Relaxed structures from a DFT study of Si3Ge (P-4m2) with Sb on 6.25% of the Ge sites (7.5×10²⁰ cm⁻³); ordered alloy, periodic array of neutral dopants, at the undoped r2SCAN lattice

They can include metastable forms, forms that only their symmetry keeps from distorting, and reference structures, such as a clean host or a free molecule. Many lattices were held, and may come from another functional.

A doped cell (15 Ge, 1 Sb and 48 Si atoms), relaxed in r2SCAN on the undoped crystal's lattice:
64
Lattice="0 0 -10.9852 7.7711 7.7711 5.4926 7.7711 -7.7711 -5.4926" pbc="T T T"
Si 7.771 -5.694 -14.974
Si 5.823 -3.874 -12.375
Si 9.719 -3.875 -12.376
Ge 7.771 -3.884 -10.982
Ge 3.923 0.001 -10.966
Ge 7.772 -0.003 -10.98
Ge 11.618 0 -10.966
Si 7.771 -5.832 -9.589
Si 3.888 -1.948 -9.576
Si 7.771 -1.945 -9.578
Si 11.654 -1.948 -9.575
Si 3.888 1.947 -9.574
Si 7.771 1.94 -9.578
Si 11.654 1.947 -9.574
Si 5.819 -5.804 -8.267
Si 9.723 -5.804 -8.267
Si 1.97 -1.953 -8.207
Si 13.572 -1.953 -8.207
Si 5.831 -1.943 -8.238
Si 9.711 -1.942 -8.237
Si 1.969 1.949 -8.207
Si 5.832 1.939 -8.237
Si 9.711 1.938 -8.237
Si 13.572 1.95 -8.206
Si 5.824 -3.886 -6.9
Si 9.717 -3.885 -6.899
Si 1.943 -0.002 -6.885
Si 5.828 -0.002 -6.897
Si 9.713 -0.002 -6.896
Si 13.6 -0.002 -6.886
Si 5.824 3.882 -6.899
Si 9.717 3.881 -6.898
Ge 3.893 -3.893 -5.49
Ge 7.771 -3.852 -5.507
Ge 3.891 -0.002 -5.491
Ge 7.77 -0.003 -5.495
Ge 11.652 -0.002 -5.492
Ge 7.77 3.847 -5.506
Ge 3.893 3.891 -5.491
Ge 11.649 3.89 -5.491
Sb 7.771 7.768 -5.49
Si 3.898 -1.949 -4.097
Si 7.771 -1.932 -4.082
Si 11.644 -1.949 -4.098
Si 3.899 1.946 -4.098
Si 7.771 1.926 -4.083
Si 11.643 1.946 -4.099
Si 7.771 5.689 -3.987
Si 5.829 -1.944 -2.744
Si 9.714 -1.944 -2.744
Si 5.829 1.941 -2.744
Si 9.713 1.941 -2.745
Si 2.079 -0.002 -1.499
Si 13.462 -0.001 -1.498
Si 5.843 -0.002 -1.406
Si 9.7 -0.002 -1.407
Si 5.823 3.871 -1.39
Si 9.72 3.871 -1.391
Ge 3.878 3.878 0.001
Ge 7.772 3.879 0.002
Ge 7.771 7.768 0.002
Si 7.771 5.826 1.397
Si 5.82 5.801 2.719
Si 9.722 5.799 2.719
